Relaxed structures: R3m RbIO3(11-20) on Fd-3m Ge(110)

3 cells of RbIO3(11-20) on 4 of Ge(110), with [2-201] along [1-10]; the film is strained by +3.5% and +3.2% in the plane and −1.8% along its normal. The learned potential PET-MAD placed the film on the substrate, for up to three pairs of terminations. DFT then relaxed up to 6 Å on each side of the interface, with the rest of the substrate held and the rest of the film rigid, and the same atoms of each slab alone.

The interface (88 Ge, 8 H, 18 I, 54 O and 18 Rb atoms), relaxed in r2SCAN+rVV10:
186
Lattice="8.0016 0 0 0 11.316 0 0 0 53.76" pbc="T T F"
H 0.011 1.942 6.546
H 4.012 1.942 6.546
H 2.002 5.136 6.542
H 6.002 5.136 6.542
H 0.011 7.6 6.546
H 4.012 7.6 6.546
H 2.002 10.794 6.542
H 6.002 10.794 6.542
Ge 0.004 2.852 7.788
Ge 4.005 2.852 7.788
Ge 2.004 4.229 7.788
Ge 6.005 4.229 7.788
Ge 0.004 8.509 7.788
Ge 4.005 8.509 7.788
Ge 2.004 9.887 7.788
Ge 6.005 9.887 7.788
Ge 2.004 0.001 9.759
Ge 6.005 0.001 9.759
Ge 0.004 1.418 9.759
Ge 4.005 1.418 9.759
Ge 2.004 5.659 9.759
Ge 6.005 5.659 9.759
Ge 0.004 7.076 9.759
Ge 4.005 7.076 9.759
Ge 0.002 2.829 11.761
Ge 4.003 2.829 11.761
Ge 2.003 4.246 11.761
Ge 6.004 4.246 11.761
Ge 0.002 8.487 11.761
Ge 4.003 8.487 11.761
Ge 2.003 9.904 11.761
Ge 6.004 9.904 11.761
Ge 2 0 13.762
Ge 6.001 0 13.762
Ge 0 1.414 13.762
Ge 4.001 1.414 13.762
Ge 2 5.658 13.762
Ge 6.001 5.658 13.762
Ge 0 7.073 13.762
Ge 4.001 7.073 13.762
Ge 0 2.829 15.762
Ge 4.001 2.829 15.762
Ge 2 4.244 15.762
Ge 6.001 4.244 15.762
Ge 0 8.487 15.762
Ge 4.001 8.487 15.762
Ge 2 9.902 15.762
Ge 6.001 9.902 15.762
Ge 2 0 17.763
Ge 6.001 0 17.763
Ge 0 1.414 17.763
Ge 4.001 1.414 17.763
Ge 2 5.658 17.763
Ge 6.001 5.658 17.763
Ge 0 7.073 17.763
Ge 4.001 7.073 17.763
Ge 0 2.829 19.763
Ge 4.001 2.829 19.763
Ge 2 4.244 19.763
Ge 6.001 4.244 19.763
Ge 0 8.487 19.763
Ge 4.001 8.487 19.763
Ge 2 9.902 19.763
Ge 6.001 9.902 19.763
Ge 2 0 21.764
Ge 6.001 0 21.764
Ge 0 1.414 21.764
Ge 4.001 1.414 21.764
Ge 2 5.658 21.764
Ge 6.001 5.658 21.764
Ge 0 7.073 21.764
Ge 4.001 7.073 21.764
Ge 3.992 2.866 23.731
Ge 0.008 2.813 23.789
Ge 6.017 4.241 23.751
Ge 1.98 4.273 23.801
Ge 0.019 8.475 23.773
Ge 3.992 8.514 23.755
Ge 1.991 9.928 23.785
Ge 6.024 9.886 23.754
Ge 4.047 1.384 25.661
Ge 4.03 7.017 25.742
Ge 6.032 11.312 25.727
Ge 1.998 0.041 25.784
Ge 6.021 5.6 25.777
Ge 7.968 7.091 25.809
Ge 7.983 1.48 25.867
Ge 1.987 5.677 25.858
Ge 3.98 8.871 27.276
Ge 4.221 2.908 27.544
Ge 1.968 3.926 27.621
Ge 7.908 8.76 27.644
Ge 5.887 10.202 27.948
Ge 7.859 2.72 28.019
Ge 6.086 4.536 27.967
Ge 2.008 10.116 27.956
O 4.431 1.805 29.109
O 0.028 7.801 29.33
O 2.205 4.646 29.43
I 3.942 0.316 30.17
O 5.506 8.522 30.493
I 6.734 7.208 30.575
Rb 2.676 7.296 30.675
I 1.267 3.673 30.758
Rb 7.981 11.105 30.753
O 2.539 1.23 30.912
Rb 5.315 3.598 31.043
O 7.976 4.911 31.041
O 5.167 0.641 31.505
O 7.703 7.798 31.994
O 2.44 4.22 32.065
O 7.746 2.247 32.396
O 4.985 6.144 32.388
O 2.453 9.723 32.363
Rb 5.296 9.188 33.595
O 0.185 10.608 33.738
Rb 2.644 1.597 33.767
I 6.707 1.689 33.782
I 4.003 5.51 33.79
I 1.394 9.239 33.753
O 5.479 3.025 33.85
Rb 7.986 5.438 33.877
O 2.768 6.836 33.886
O 7.782 2.218 35.143
O 5.115 5.99 35.143
O 2.448 9.762 35.143
O 5.114 0.336 35.531
O 2.446 4.108 35.531
O 7.781 7.88 35.531
O 2.712 1.192 36.888
Rb 5.304 3.53 36.889
I 1.329 3.635 36.888
O 0.045 4.964 36.888
Rb 2.636 7.302 36.889
I 6.663 7.407 36.888
O 5.379 8.736 36.888
Rb 7.971 11.074 36.889
I 3.996 11.179 36.888
O 5.115 0.332 38.244
O 2.448 4.104 38.244
O 7.782 7.876 38.244
O 7.781 2.222 38.633
O 5.114 5.994 38.633
O 2.446 9.766 38.633
Rb 2.636 1.644 39.99
I 6.663 1.749 39.989
O 5.379 3.078 39.989
Rb 7.971 5.416 39.99
I 3.996 5.521 39.989
O 2.712 6.85 39.989
Rb 5.304 9.188 39.99
I 1.329 9.293 39.989
O 0.045 10.622 39.989
O 7.782 2.218 41.346
O 5.115 5.99 41.346
O 2.448 9.762 41.346
O 5.114 0.336 41.734
O 2.446 4.108 41.734
O 7.781 7.88 41.734
O 2.786 1.159 43.075
Rb 5.272 3.426 43.076
I 1.343 3.568 43.1
O 0.118 4.931 43.075
Rb 2.604 7.198 43.076
I 6.677 7.34 43.1
O 5.453 8.703 43.075
Rb 7.939 10.97 43.076
I 4.01 11.112 43.1
O 4.992 0.321 44.557
O 7.589 2.095 44.579
O 2.324 4.093 44.557
O 4.922 5.867 44.579
O 7.659 7.865 44.557
O 2.254 9.639 44.579
Rb 2.725 1.683 46.147
Rb 0.058 5.455 46.147
Rb 5.393 9.227 46.147
I 6.859 1.882 46.238
O 5.51 3.12 46.193
I 4.192 5.654 46.238
O 2.842 6.892 46.193
I 1.525 9.426 46.238
O 0.175 10.664 46.193
O 0.129 2.72 47.223
O 5.463 6.492 47.223
O 2.796 10.264 47.223

The strained slab of R3m RbIO3(11-20) alone (18 I, 54 O and 18 Rb atoms), relaxed in r2SCAN+rVV10:
90
Lattice="8.0016 0 0 0 11.316 0 0 0 30.72" pbc="T T F"
O 5.545 0.933 6.599
O 2.877 4.705 6.599
O 0.21 8.478 6.599
I 4.284 0.126 7.596
O 2.967 1.379 7.644
I 1.617 3.898 7.596
O 0.3 5.152 7.645
I 6.951 7.67 7.596
O 5.634 8.923 7.645
Rb 5.495 3.686 7.668
Rb 2.828 7.458 7.667
Rb 0.162 11.23 7.667
O 5.029 0.362 9.229
O 2.362 4.133 9.228
O 7.696 7.906 9.229
O 7.793 2.337 9.256
O 5.126 6.109 9.256
O 2.459 9.881 9.256
Rb 2.735 1.695 10.748
I 6.815 1.824 10.704
O 5.606 3.183 10.718
Rb 0.068 5.467 10.747
I 4.148 5.596 10.704
O 2.939 6.955 10.718
Rb 5.402 9.239 10.747
I 1.48 9.368 10.704
O 0.272 10.727 10.718
O 7.903 2.361 12.064
O 5.236 6.133 12.064
O 2.569 9.905 12.064
O 5.235 0.479 12.452
O 2.567 4.252 12.452
O 7.902 8.024 12.452
I 4.117 0.006 13.809
O 2.833 1.335 13.809
Rb 5.425 3.673 13.81
I 1.45 3.778 13.809
O 0.166 5.107 13.809
Rb 2.757 7.445 13.81
I 6.784 7.55 13.809
O 5.5 8.879 13.809
Rb 0.09 11.217 13.81
O 5.236 0.475 15.165
O 2.569 4.247 15.165
O 7.903 8.019 15.165
O 7.902 2.365 15.553
O 5.235 6.138 15.553
O 2.567 9.909 15.553
Rb 2.757 1.787 16.911
I 6.784 1.892 16.91
O 5.5 3.221 16.91
Rb 0.09 5.559 16.911
I 4.117 5.664 16.91
O 2.833 6.993 16.91
Rb 5.425 9.331 16.911
I 1.45 9.436 16.91
O 0.166 10.765 16.91
O 7.903 2.361 18.266
O 5.236 6.133 18.266
O 2.569 9.905 18.266
O 5.235 0.479 18.655
O 2.567 4.252 18.655
O 7.902 8.024 18.655
O 2.907 1.302 19.996
Rb 5.393 3.569 19.996
I 1.464 3.712 20.02
O 0.239 5.074 19.996
Rb 2.725 7.341 19.996
I 6.798 7.484 20.02
O 5.574 8.846 19.996
Rb 0.058 11.113 19.996
I 4.131 11.255 20.02
O 5.112 0.464 21.478
O 7.71 2.238 21.5
O 2.445 4.236 21.478
O 5.043 6.01 21.5
O 7.78 8.008 21.478
O 2.375 9.782 21.5
Rb 2.846 1.827 23.068
O 5.631 3.263 23.114
Rb 0.179 5.599 23.068
O 2.963 7.035 23.114
Rb 5.514 9.371 23.068
O 0.296 10.807 23.114
I 6.98 2.025 23.158
I 4.313 5.797 23.158
I 1.646 9.569 23.158
O 0.25 2.863 24.144
O 5.584 6.635 24.144
O 2.917 10.407 24.144
